Relaxed structures from a DFT study of one HF molecule in hydrogenated amorphous carbon (a-C:H) with 36% H (modelled as C96H54)

They can include metastable forms, forms that only their symmetry keeps from distorting, and reference structures, such as a clean host or a free molecule. Many lattices were held, and may come from another functional. Learned potentials proposed many of the starting structures, and made any amorphous part.

A cell of the film with one added HF (96 C, 1 F and 55 H atoms), relaxed in r2SCAN+rVV10:
152
Lattice="10.3738 -0.4074 0.0227 -0.4017 10.5563 0.1752 0.0237 0.1785 10.1646" pbc="T T T"
C 5.748 2.332 0.221
C 5.951 4.829 0.237
C 5.135 7.22 0.176
H 1.222 9.318 0.274
C 3.728 9.32 0.307
C 4.958 3.695 0.368
C 4.957 1.043 0.635
C 3.386 1.394 0.56
H 9.646 6.024 0.692
H 6.639 2.417 0.849
C 6.157 6.213 0.823
C 0.747 2.189 0.855
H 10.117 2.209 0.931
H 2.07 6.357 0.947
H 7.187 8.918 0.858
C 8.699 6.452 1.026
H 3.005 9.679 1.035
H 2.829 0.601 1.072
C 3.141 6.249 1.104
C 4.536 8.327 1.137
C 3.053 2.641 1.263
H 1.223 7.881 1.288
H 0.698 1.234 1.407
C 1.804 3.057 1.457
C 4.071 3.654 1.547
H 1.062 5.073 1.936
C 6.898 8.938 1.912
C 5.384 0.316 1.983
C 3.283 4.913 1.974
H 7.383 1.149 2.101
C 3.681 7.395 2.065
C 5.413 9.293 2.055
C 1.83 4.354 2.243
C 8.563 7.02 2.235
H 10.012 9.104 2.199
C 1.4 8.318 2.256
H 4.714 3.328 2.372
C 6.135 6.446 2.363
H 7.555 9.671 2.388
H 4.498 0.301 2.639
C 7.192 7.578 2.623
C 6.524 0.967 2.76
H 6.539 5.552 2.862
C 2.58 8.101 2.857
C 0.176 8.879 2.895
H 9.441 4.555 2.983
C 4.671 6.688 3.042
C 9.726 7.201 3.134
H 5.181 9.012 3.085
C 3.949 5.298 3.325
H 8.335 2.901 3.415
H 6.88 0.196 3.458
H 4.811 4.652 3.521
H 1.178 0.173 3.636
C 6.367 2.146 3.672
H 7.212 7.8 3.699
C 1.784 4.133 3.76
H 2.083 3.079 3.916
C -0.105 6.658 3.881
C 7.416 2.912 3.992
C 9.795 4.856 3.976
C 0.518 9.701 4.127
H -0.051 3.271 4.262
C 2.698 8.462 4.284
H 4.495 3.023 4.353
C 2.92 4.909 4.397
C 4.827 7.323 4.384
C 0.433 4.238 4.477
H 0.785 6.893 4.459
H 8.917 4.807 4.616
C 5.272 2.327 4.684
H 10.008 9.395 4.79
H 4.741 1.39 4.882
H 5.734 7.075 4.938
C 1.688 9.167 4.899
C 3.85 7.992 5.029
C 7.352 3.471 5.392
H 9.024 2.159 5.502
H 7.321 4.566 5.468
H 5.55 10.348 5.579
C 3.058 4.681 5.732
H 5.019 5.477 5.764
H 8.729 6.684 5.811
C 6.045 2.854 5.925
C 0.618 4.212 5.974
C 6.683 0.257 6.054
H 3.682 10.424 6.087
C 8.539 2.843 6.208
H 7.722 9.226 6.194
C 1.804 9.544 6.294
H 3.772 2.057 6.538
C 1.885 4.183 6.529
C 4.361 4.96 6.466
C 3.997 8.358 6.492
H 9.64 0.709 6.589
H 5.066 8.587 6.639
C 7.431 10.212 6.555
C 6.488 1.578 6.741
C 9.711 3.723 6.829
C 8.482 6.242 6.771
H -0.258 9.665 6.765
C 3.239 9.667 6.75
C 5.156 3.672 6.94
F 0.91 6.87 6.92
H 1.064 7.807 6.952
C 0.757 9.826 7.117
C 8.743 0.518 7.203
H 2.457 1.204 7.303
C 7.911 1.868 7.274
C 9.066 5.019 7.323
C 4.288 2.497 7.387
C 4.048 5.903 7.611
C 3.703 7.321 7.569
H 7.041 7.667 7.584
C 7.606 6.744 7.671
C 5.453 1.592 7.921
C 2.057 3.622 7.903
H 9.785 1.958 7.987
C 2.633 0.645 8.22
C 9.975 2.997 8.172
C 3.346 10.161 8.172
C 5.695 3.9 8.378
C 9.28 -0.088 8.526
C 4.984 0.304 8.499
C 3.333 2.996 8.489
H 8.939 9.379 8.547
C 1.001 10.338 8.524
C 0.972 3.231 8.608
C 8.612 4.851 8.583
C 7.715 2.379 8.713
C 3.381 7.704 8.83
C 6.209 2.555 8.906
C 4.006 5.483 8.9
C 7.581 5.891 8.918
C 0.345 0.645 9.082
C 8.798 3.459 9.082
C 6.417 4.984 9.126
C 4.327 4.047 9.159
H 0.909 8.249 9.234
C 2.989 9.056 9.221
H 8.529 0.003 9.316
C 2.721 1.756 9.308
H 7.976 1.559 9.385
C 1.449 9.186 9.421
C 1.158 2.05 9.529
H 5.634 7.861 9.47
C 4.978 0.112 9.821
C 3.835 6.648 9.86
H 7.53 7.756 9.932
H 0.242 0.183 10.07
H 9.004 3.42 10.154
C 7.57 6.713 10.259

A cell of the film with one added HF (96 C, 1 F and 55 H atoms), relaxed in r2SCAN+rVV10:
152
Lattice="10.3738 -0.4074 0.0227 -0.4017 10.5563 0.1752 0.0237 0.1785 10.1646" pbc="T T T"
C 5.166 7.2 0.194
C 5.773 2.312 0.256
C 5.982 4.806 0.269
H 1.207 9.242 0.253
C 3.747 9.296 0.325
C 4.987 3.675 0.4
C 3.415 1.372 0.588
C 4.981 1.021 0.664
H 9.692 6.04 0.715
C 6.188 6.189 0.847
C 0.781 2.166 0.885
H 6.662 2.395 0.887
H 7.209 8.912 0.872
H 10.15 2.182 0.962
H 2.11 6.33 0.975
H 2.855 0.578 1.094
C 3.18 6.22 1.131
C 8.741 6.452 1.055
H 3.019 9.652 1.05
C 4.564 8.306 1.155
C 3.083 2.617 1.295
H 1.301 7.848 1.284
H 0.733 1.211 1.434
C 1.835 3.034 1.492
C 4.101 3.63 1.579
C 6.921 8.921 1.927
C 5.409 0.293 2.012
C 3.317 4.888 2.005
H 1.096 5.053 1.955
H 7.415 1.109 2.144
C 3.726 7.365 2.088
C 5.438 9.273 2.076
H -0.283 9.514 2.138
C 1.469 8.3 2.246
C 1.86 4.335 2.274
C 8.599 7.031 2.258
H 4.746 3.303 2.402
C 6.17 6.42 2.378
H 7.577 9.646 2.415
C 7.211 7.561 2.635
H 4.522 0.276 2.667
C 6.55 0.938 2.798
H 6.584 5.529 2.877
C 2.632 8.071 2.874
C 0.261 8.902 2.869
H 9.474 4.591 3.014
C 4.715 6.66 3.067
H 5.209 8.986 3.105
C 9.776 7.236 3.151
H 1.59 0.124 3.37
H 8.378 2.867 3.45
C 3.984 5.275 3.353
H 6.892 0.166 3.504
H 4.842 4.625 3.553
C 6.404 2.122 3.707
H 7.195 7.788 3.699
C 1.807 4.129 3.795
C -0.071 6.686 3.92
C 7.457 2.884 4.026
H 2.091 3.074 3.962
C 9.828 4.885 4.01
C 0.708 9.804 4.021
H -0.043 3.298 4.301
C 2.748 8.428 4.301
H 4.531 3.002 4.378
C 2.953 4.897 4.427
C 4.875 7.295 4.411
C 0.459 4.256 4.515
H 0.811 6.932 4.511
H 9.093 7.94 4.542
H 8.944 4.833 4.643
H -0.125 10.196 4.602
C 5.308 2.31 4.716
H 4.78 1.373 4.918
C 1.754 9.173 4.893
H 5.789 7.062 4.959
F 8.562 8.58 5.043
C 3.888 7.95 5.055
C 7.395 3.445 5.426
H 7.372 4.542 5.499
H 9.064 2.117 5.559
H 5.514 10.313 5.704
C 3.092 4.675 5.763
H 5.054 5.467 5.796
H 8.762 6.61 5.865
C 6.078 2.842 5.958
C 0.646 4.223 6.014
H 3.717 10.39 6.104
C 6.657 0.232 6.157
C 8.574 2.813 6.252
C 1.829 9.534 6.297
C 4.397 4.945 6.496
C 4.015 8.325 6.517
H 9.572 0.587 6.622
H 3.804 2.046 6.568
C 1.914 4.194 6.568
H 7.55 9.115 6.576
H 5.085 8.544 6.676
H -0.234 9.673 6.735
C 6.505 1.58 6.78
C 8.539 6.19 6.829
C 3.262 9.64 6.766
C 7.333 10.147 6.781
C 9.744 3.693 6.872
C 5.188 3.661 6.97
C 0.778 9.832 7.099
C 8.711 0.476 7.305
H 2.498 1.191 7.323
C 7.928 1.851 7.322
C 4.316 2.488 7.417
C 9.124 4.982 7.388
C 4.077 5.881 7.64
C 3.706 7.29 7.589
H 7.07 7.602 7.618
C 7.656 6.696 7.718
C 2.086 3.611 7.938
C 5.474 1.586 7.958
H 9.819 1.914 8.007
C 2.664 0.626 8.237
C 10.007 2.953 8.204
C 3.375 10.139 8.187
C 5.727 3.883 8.41
C 5.006 0.29 8.525
C 3.363 2.983 8.519
C 1.027 10.323 8.521
C 9.308 -0.095 8.617
C 1.004 3.201 8.634
C 8.666 4.814 8.648
H 8.961 9.372 8.639
C 7.735 2.358 8.757
C 6.232 2.539 8.944
C 4.041 5.463 8.928
C 3.396 7.677 8.853
C 7.63 5.855 8.965
C 0.392 0.628 9.115
C 8.836 3.416 9.129
C 4.359 4.03 9.191
C 6.457 4.955 9.161
H 0.946 8.213 9.156
C 3.012 9.033 9.235
C 2.754 1.735 9.333
H 8.592 0.001 9.44
H 7.983 1.533 9.426
C 1.466 9.148 9.397
H 5.666 7.838 9.487
C 1.195 2.026 9.558
C 5.001 0.09 9.845
C 3.866 6.625 9.884
H 7.56 7.728 9.957
H 9.048 3.362 10.199
C 7.605 6.688 10.294
H -0.078 10.713 10.276

A cell of the film with one added HF (96 C, 1 F and 55 H atoms), relaxed in r2SCAN+rVV10:
152
Lattice="10.5787 -0.1327 0.0461 -0.1333 10.3757 0.0288 0.0463 0.0286 10.0844" pbc="T T T"
C 0.399 3.865 0.123
C 8.767 4.686 0.08
C 3.672 1.165 0.175
C 4.033 6.943 0.173
H 6.42 7.841 0.314
H 5.599 3.568 0.435
H 4.936 6.362 0.373
C 10.248 1.013 0.494
C 2.923 3.516 0.523
C 1.519 6.795 0.46
C 8.556 9.329 0.523
C 8.021 2.484 0.639
C 1.48 3.019 0.649
C 2.832 6.04 0.626
C 0.034 6.367 0.627
H 5.63 0.605 0.77
C 1.25 1.674 0.778
C 7.666 3.947 0.821
C 10.125 4.795 0.808
C 2.514 0.863 0.914
H 7.162 1.858 0.902
C 4.087 8.298 0.906
C 2.655 8.814 0.917
C 9.658 10.013 0.944
H 8.392 8.39 1.048
H 0.657 8.565 1.05
C 9.266 1.923 1.358
C 1.514 7.974 1.381
H 4.5 4.48 1.648
H 3.016 5.781 1.649
H 10.216 6.709 1.578
C 2.442 10.03 1.745
H 9.836 2.712 1.834
H 7.506 4.302 1.847
H 10.161 9.625 1.825
H 4.456 2.756 1.879
C 3.825 3.651 1.868
H 9.996 4.589 1.881
H 4.58 8.265 1.882
H 8.913 1.303 2.191
H 9.059 8.397 2.667
H 1.204 5.434 2.823
C 1.27 7.688 2.877
H 4.226 0.076 3.133
H 0.208 7.81 3.063
C 2.266 9.919 3.1
C 1.715 6.325 3.177
F 5.131 0.345 3.321
C 3.451 3.8 3.338
H 7.343 6.411 3.349
H 6.572 7.996 3.278
H 2.174 0.461 3.62
C 8.683 8.096 3.628
C 2.901 6.274 3.778
C 7.361 7.422 3.789
H 3.563 2.867 3.896
H 4.209 8.044 3.909
C 2.046 8.588 3.861
C 3.389 4.907 4.107
C 3.271 7.682 4.349
H 9.521 5.437 4.385
H 9.839 2.859 4.459
H 5.182 6.07 4.563
H 8.123 3.152 4.703
C 9.27 8.397 4.788
C 9.119 3.334 5.142
H 5.614 8.89 5.08
C 10.389 9.302 5.111
C 1.226 8.905 5.199
C 9.348 4.831 5.274
H 1.536 5.394 5.325
C 7.165 7.396 5.32
H 0.588 6.871 5.435
C 3.605 4.975 5.599
C 4.907 5.889 5.607
H 7.099 6.361 5.643
C 10.122 0.021 5.807
C 5.967 8.195 5.852
H 5.699 5.262 5.998
C 3.47 7.782 5.951
C 8.429 7.973 5.95
C 2.121 9.814 5.989
H 4.565 3.032 6.055
C 2.266 5.505 6.116
C 1.013 7.59 6.137
C 0.52 1.145 6.189
C 1.825 0.772 6.272
C 4.86 7.236 6.33
C 8.76 0.117 6.377
C 3.263 9.205 6.406
H 5.631 0.492 6.503
H 0.803 3.246 6.466
C 3.983 3.851 6.468
C 9.221 5.349 6.51
H 2.554 1.497 6.632
C 9.229 2.773 6.578
H 6.772 3.838 6.587
C 2.358 6.924 6.637
C 7.923 9.322 6.617
H 7.355 1.673 6.757
C 0.103 2.471 6.808
H 1.87 4.877 6.913
C 9.184 6.905 6.888
C 8.4 1.483 6.993
C 6.473 9.037 7.082
H 5.761 2.256 7.171
C -0.061 7.768 7.215
H 10.25 8.697 7.316
C 8.762 4.117 7.428
C 5.48 10.206 7.408
C 7.234 4.156 7.525
C 4.013 9.756 7.571
H 6.944 5.195 7.689
H 3.632 0.313 7.809
C 3.811 3.98 7.81
H 8.619 6.884 7.81
C 5.205 7.063 7.869
H 5.488 6.023 8.031
C 2.763 6.664 8.187
C 6.376 8.006 8.243
C 5.685 2.243 8.256
C 0.305 2.294 8.314
H 7.282 7.413 8.258
H 1.353 2.04 8.489
H 10.309 0.078 8.617
C 8.505 1.343 8.575
C 4.359 2.872 8.619
C 3.097 5.084 8.557
C 0.363 7.405 8.583
C 5.932 0.755 8.672
C 6.809 3.269 8.729
C 4.015 7.352 8.707
C 3.813 8.86 8.805
C 9.115 3.831 8.9
C 7.4 0.425 9.025
C 10.008 1.061 9.001
C 10.483 3.358 9.107
C 1.737 7.404 9.114
H 1.758 9.682 9.13
C 8.14 2.637 9.197
C 2.409 8.858 9.436
H 9.022 7.109 9.476
C 10.077 6.933 9.572
C 6.285 8.662 9.659
C 3.717 2.528 9.763
H 6.186 5.109 9.797
C 7.447 9.663 9.756
C 2.958 4.865 9.882
H 8.395 5.681 9.922
C 4.821 9.222 9.933
C 5.027 0.368 10.006
C 6.472 4.076 10.014

A cell of the film with one added HF (96 C, 1 F and 55 H atoms), relaxed in r2SCAN+rVV10:
152
Lattice="10.5787 -0.1327 0.0461 -0.1333 10.3757 0.0288 0.0463 0.0286 10.0844" pbc="T T T"
C 0.4 3.863 0.126
C 8.766 4.682 0.088
C 3.678 1.17 0.181
C 4.029 6.946 0.173
H 6.418 7.841 0.31
H 5.601 3.556 0.44
H 4.934 6.365 0.371
C 10.255 1.01 0.492
C 2.925 3.517 0.519
C 1.517 6.792 0.46
C 8.559 9.326 0.518
C 8.026 2.477 0.641
C 1.482 3.018 0.649
C 2.831 6.04 0.624
C 0.034 6.363 0.627
H 5.64 0.601 0.772
C 1.259 1.672 0.776
C 7.668 3.939 0.827
C 10.125 4.791 0.813
C 2.527 0.865 0.925
H 7.169 1.849 0.903
C 4.08 8.3 0.906
C 2.646 8.816 0.919
C 9.661 10.011 0.94
H 8.397 8.385 1.04
H 0.653 8.559 1.048
C 9.272 1.917 1.359
C 1.512 7.972 1.38
H 4.5 4.485 1.646
H 3.015 5.78 1.648
H 10.214 6.707 1.577
H 9.843 2.706 1.835
H 10.171 9.62 1.815
C 2.442 10.03 1.755
H 4.456 2.761 1.874
C 3.826 3.656 1.865
H 7.508 4.289 1.855
H 9.999 4.586 1.887
H 4.567 8.27 1.885
H 8.916 1.299 2.191
H 9.048 8.428 2.671
H 1.205 5.434 2.822
C 1.266 7.688 2.877
H 0.204 7.81 3.062
C 2.263 9.918 3.098
C 1.713 6.326 3.177
C 3.449 3.804 3.335
H 7.353 6.421 3.346
H 6.566 7.997 3.276
H 2.25 0.462 3.636
C 8.676 8.115 3.629
C 2.901 6.277 3.776
C 7.359 7.43 3.788
H 3.55 2.87 3.892
H 4.201 8.052 3.905
C 2.043 8.592 3.857
F 7.04 0.588 4.053
C 3.388 4.91 4.104
C 3.267 7.686 4.348
H 9.518 5.444 4.387
H 9.838 2.868 4.46
H 5.18 6.074 4.562
H 7.603 0.21 4.722
H 8.123 3.154 4.703
C 9.267 8.403 4.791
C 9.117 3.341 5.143
H 5.603 8.886 5.077
C 10.389 9.304 5.115
C 1.225 8.908 5.199
C 9.345 4.837 5.277
H 1.535 5.397 5.323
C 7.161 7.398 5.319
H 0.585 6.874 5.436
C 3.603 4.977 5.596
C 4.904 5.891 5.606
H 7.096 6.362 5.639
C 10.125 0.027 5.806
C 3.466 7.784 5.95
C 5.961 8.195 5.851
H 5.695 5.264 5.998
C 8.426 7.973 5.952
C 2.118 9.816 5.99
H 4.565 3.035 6.052
C 2.264 5.508 6.114
C 1.01 7.593 6.137
C 0.52 1.151 6.189
C 1.824 0.774 6.274
C 4.856 7.237 6.33
C 8.757 0.127 6.371
C 3.26 9.208 6.407
H 5.623 0.5 6.508
H 0.804 3.252 6.466
C 3.979 3.852 6.465
C 9.218 5.354 6.514
H 2.554 1.498 6.634
C 9.23 2.78 6.579
H 6.771 3.843 6.592
C 2.355 6.927 6.637
C 7.916 9.325 6.615
H 7.354 1.684 6.764
C 0.104 2.477 6.809
H 1.869 4.88 6.911
C 9.18 6.909 6.891
C 8.4 1.492 6.995
C 6.465 9.041 7.08
H 5.764 2.258 7.172
C -0.063 7.771 7.217
H 10.251 8.701 7.322
C 8.761 4.121 7.432
C 5.475 10.21 7.41
C 7.233 4.159 7.531
C 4.008 9.759 7.574
H 6.943 5.197 7.698
H 3.627 0.316 7.812
C 3.81 3.981 7.808
H 8.616 6.888 7.813
C 5.2 7.066 7.869
H 5.485 6.026 8.033
C 2.761 6.666 8.187
C 6.372 8.009 8.242
C 5.687 2.245 8.257
C 0.307 2.298 8.314
H 7.278 7.416 8.255
H 1.355 2.045 8.488
H 10.316 0.08 8.613
C 8.508 1.342 8.575
C 4.359 2.875 8.617
C 3.097 5.086 8.555
C 0.361 7.402 8.584
C 5.933 0.757 8.674
C 6.811 3.268 8.733
C 4.011 7.356 8.708
C 3.808 8.863 8.807
C 9.116 3.832 8.903
C 7.402 0.425 9.022
C 10.013 1.061 8.999
C 10.485 3.36 9.109
C 1.734 7.404 9.115
H 1.752 9.683 9.129
C 8.143 2.636 9.199
C 2.403 8.86 9.438
H 9.019 7.099 9.475
C 10.075 6.925 9.571
C 6.282 8.664 9.658
C 3.718 2.529 9.759
H 6.183 5.101 9.809
C 7.449 9.661 9.753
C 2.958 4.865 9.88
H 8.391 5.677 9.935
C 4.817 9.224 9.935
C 5.029 0.37 10.011
C 6.473 4.068 10.022

A cell of the film with one added HF (96 C, 1 F and 55 H atoms), relaxed in r2SCAN+rVV10:
152
Lattice="10.5787 -0.1327 0.0461 -0.1333 10.3757 0.0288 0.0463 0.0286 10.0844" pbc="T T T"
C 0.393 3.867 0.125
C 8.764 4.69 0.074
C 3.67 1.172 0.178
C 4.027 6.948 0.171
H 6.414 7.846 0.314
H 5.598 3.572 0.429
H 4.931 6.367 0.37
C 10.244 1.014 0.499
C 2.914 3.519 0.512
C 1.513 6.796 0.458
C 8.548 9.333 0.529
C 8.018 2.491 0.637
C 1.473 3.021 0.65
C 2.826 6.043 0.62
C 0.03 6.37 0.626
H 5.635 0.608 0.767
C 1.25 1.675 0.781
C 7.663 3.955 0.817
C 10.119 4.798 0.806
C 2.52 0.868 0.925
H 7.157 1.868 0.9
C 4.076 8.302 0.905
C 2.644 8.819 0.918
C 9.65 10.016 0.953
H 8.38 8.395 1.054
H 0.648 8.563 1.057
C 9.262 1.928 1.36
C 1.51 7.974 1.38
H 4.492 4.479 1.639
H 3.014 5.78 1.641
H 10.213 6.71 1.578
H 9.832 2.717 1.836
H 7.501 4.305 1.843
H 10.154 9.628 1.834
C 2.44 10.033 1.755
H 4.434 2.757 1.869
C 3.809 3.656 1.857
H 9.986 4.593 1.879
H 4.564 8.27 1.884
H 8.907 1.313 2.194
H 9.061 8.36 2.665
H 1.233 5.434 2.807
C 1.274 7.685 2.879
H 0.212 7.791 3.07
C 2.262 9.92 3.098
C 1.738 6.328 3.165
C 3.427 3.807 3.329
H 6.572 7.93 3.27
H 7.37 6.363 3.389
H 2.24 0.462 3.637
C 8.684 8.076 3.631
H 5.259 3.82 3.803
C 2.923 6.289 3.771
C 7.369 7.386 3.801
H 3.438 2.862 3.882
F 6.183 3.596 3.934
H 4.209 8.066 3.911
C 2.046 8.594 3.858
C 3.388 4.919 4.109
H 9.547 5.438 4.387
C 3.275 7.695 4.351
H 9.904 2.868 4.48
H 5.191 6.079 4.57
H 8.18 3.151 4.674
C 9.267 8.397 4.788
C 9.157 3.334 5.14
H 5.616 8.885 5.076
C 10.386 9.305 5.109
C 1.224 8.909 5.198
C 9.372 4.832 5.276
H 1.532 5.403 5.319
C 7.166 7.389 5.331
H 0.582 6.877 5.436
C 3.601 4.98 5.6
C 4.906 5.894 5.612
H 7.099 6.359 5.668
C 10.12 0.023 5.807
C 5.968 8.194 5.855
H 5.694 5.264 6.003
C 3.468 7.788 5.951
C 8.428 7.975 5.954
C 2.118 9.816 5.989
H 4.567 3.037 6.059
C 2.26 5.512 6.111
C 1.01 7.596 6.136
C 0.519 1.145 6.193
C 1.823 0.772 6.276
C 4.856 7.241 6.331
C 8.759 0.12 6.377
C 3.261 9.21 6.406
H 5.63 0.499 6.508
H 0.811 3.242 6.478
C 3.974 3.851 6.466
C 9.229 5.352 6.51
H 2.551 1.496 6.641
C 9.239 2.776 6.578
H 6.781 3.838 6.573
C 2.355 6.93 6.634
C 7.922 9.326 6.618
H 7.359 1.683 6.752
C 0.107 2.469 6.817
H 1.863 4.882 6.905
C 9.184 6.908 6.889
C 8.402 1.488 6.991
C 6.471 9.04 7.082
H 5.761 2.26 7.168
C -0.063 7.774 7.215
H 10.247 8.703 7.316
C 8.765 4.118 7.424
C 5.477 10.209 7.41
C 7.235 4.157 7.515
C 4.009 9.761 7.573
H 6.946 5.196 7.679
H 3.629 0.318 7.81
C 3.804 3.984 7.807
H 8.618 6.885 7.81
C 5.201 7.069 7.87
H 5.485 6.029 8.032
C 2.759 6.669 8.184
C 6.372 8.011 8.245
C 5.683 2.248 8.252
C 0.304 2.291 8.321
H 7.278 7.417 8.261
H 1.351 2.036 8.5
H 10.304 0.076 8.623
C 8.503 1.346 8.575
C 4.356 2.877 8.615
C 3.092 5.089 8.551
C 0.359 7.409 8.583
C 5.93 0.759 8.672
C 6.809 3.273 8.723
C 4.009 7.358 8.707
C 3.806 8.865 8.806
C 9.114 3.833 8.896
C 7.397 0.43 9.025
C 10.005 1.06 9.005
C 10.481 3.358 9.109
C 1.732 7.408 9.113
H 1.75 9.685 9.127
C 8.138 2.641 9.195
C 2.401 8.863 9.437
H 9.017 7.12 9.479
C 10.072 6.94 9.573
C 6.279 8.667 9.66
C 3.711 2.53 9.755
H 6.183 5.114 9.79
C 7.442 9.668 9.758
C 2.951 4.868 9.875
H 8.394 5.685 9.912
C 4.814 9.226 9.935
C 5.023 0.373 10.008
C 6.47 4.081 10.008

A cell of the film with one added HF (96 C, 1 F and 55 H atoms), relaxed in r2SCAN+rVV10:
152
Lattice="10.5787 -0.1327 0.0461 -0.1333 10.3757 0.0288 0.0463 0.0286 10.0844" pbc="T T T"
C 0.396 3.865 0.124
C 8.763 4.687 0.082
C 3.67 1.17 0.18
C 4.028 6.947 0.173
H 6.413 7.844 0.322
H 5.595 3.565 0.435
H 4.933 6.368 0.372
C 10.249 1.014 0.496
C 2.92 3.519 0.518
C 1.516 6.792 0.46
C 8.556 9.328 0.525
C 8.02 2.485 0.641
C 1.478 3.021 0.648
C 2.83 6.041 0.624
C 0.032 6.365 0.627
H 5.629 0.601 0.781
C 1.251 1.676 0.776
C 7.662 3.948 0.823
C 10.121 4.794 0.81
C 2.516 0.866 0.92
H 7.16 1.859 0.901
C 4.076 8.302 0.905
C 2.644 8.817 0.917
C 9.659 10.013 0.945
H 8.396 8.385 1.046
H 0.65 8.559 1.046
C 9.266 1.923 1.359
C 1.509 7.972 1.378
H 4.5 4.48 1.643
H 3.015 5.78 1.647
H 10.214 6.707 1.578
C 2.431 10.031 1.749
H 9.836 2.712 1.836
H 7.502 4.304 1.849
H 10.17 9.622 1.82
H 4.444 2.756 1.878
C 3.821 3.655 1.865
H 9.994 4.588 1.883
H 4.565 8.273 1.884
H 8.914 1.304 2.193
H 9.049 8.397 2.67
H 1.202 5.435 2.824
C 1.261 7.688 2.875
H 0.199 7.811 3.059
C 2.236 9.921 3.088
C 1.71 6.328 3.177
C 3.447 3.807 3.335
H 6.565 7.956 3.281
H 7.365 6.39 3.373
H 2.186 0.469 3.612
C 8.679 8.097 3.633
C 2.898 6.281 3.774
C 7.365 7.406 3.801
H 3.56 2.876 3.891
H 4.2 8.055 3.897
C 2.034 8.595 3.854
C 3.387 4.915 4.102
C 3.265 7.69 4.343
H 9.528 5.437 4.388
F 4.727 0.843 4.536
H 9.831 2.86 4.46
H 5.181 6.077 4.56
H 8.117 3.159 4.709
C 9.267 8.401 4.791
H 4.11 0.218 4.909
C 9.115 3.336 5.145
H 5.629 8.889 5.082
C 10.385 9.307 5.115
C 1.222 8.914 5.198
C 9.35 4.832 5.277
H 1.536 5.407 5.322
C 7.168 7.392 5.332
H 0.59 6.885 5.435
C 3.603 4.982 5.595
C 4.905 5.894 5.605
H 7.101 6.36 5.663
C 10.116 0.024 5.813
C 3.472 7.789 5.944
C 5.972 8.195 5.859
H 4.554 3.032 6.044
H 5.696 5.265 5.996
C 8.431 7.974 5.957
C 2.12 9.826 5.98
C 2.266 5.515 6.113
C 1.014 7.601 6.142
C 0.514 1.147 6.192
C 1.822 0.783 6.269
C 4.86 7.24 6.329
C 8.756 0.119 6.383
C 3.277 9.22 6.39
H 5.659 0.497 6.53
H 0.801 3.246 6.467
C 3.979 3.853 6.463
C 9.222 5.351 6.513
H 2.55 1.511 6.625
C 9.225 2.775 6.581
H 6.768 3.839 6.589
C 2.358 6.935 6.637
C 7.924 9.322 6.626
H 7.351 1.674 6.761
C 0.099 2.474 6.81
H 1.868 4.889 6.91
C 9.185 6.907 6.891
C 8.396 1.485 6.998
C 6.476 9.034 7.093
H 5.758 2.252 7.173
C -0.062 7.772 7.219
H 10.245 8.7 7.325
C 8.758 4.118 7.431
C 5.488 10.206 7.424
C 7.23 4.158 7.526
C 4.017 9.764 7.573
H 6.939 5.196 7.692
H 3.636 0.322 7.809
C 3.808 3.982 7.805
H 8.62 6.886 7.812
C 5.2 7.065 7.87
H 5.479 6.023 8.031
C 2.762 6.669 8.186
C 5.683 2.244 8.258
C 0.302 2.295 8.316
H 7.278 7.404 8.272
C 6.375 8.002 8.251
H 1.351 2.042 8.491
H 10.306 0.079 8.619
C 8.503 1.344 8.579
C 4.355 2.874 8.616
C 3.096 5.087 8.553
C 0.361 7.404 8.585
C 5.932 0.757 8.685
C 6.807 3.269 8.73
C 4.011 7.357 8.708
C 3.806 8.864 8.804
C 9.111 3.832 8.902
C 7.399 0.428 9.033
C 10.007 1.062 9.003
C 10.481 3.361 9.108
C 1.734 7.404 9.114
H 1.749 9.683 9.129
C 8.138 2.639 9.199
C 2.401 8.86 9.435
H 9.019 7.108 9.477
C 10.074 6.93 9.573
C 6.28 8.663 9.665
C 3.713 2.529 9.759
H 6.18 5.107 9.8
C 7.445 9.663 9.761
C 2.956 4.867 9.879
H 8.391 5.682 9.925
C 4.814 9.225 9.936
C 5.024 0.37 10.015
C 6.468 4.075 10.016
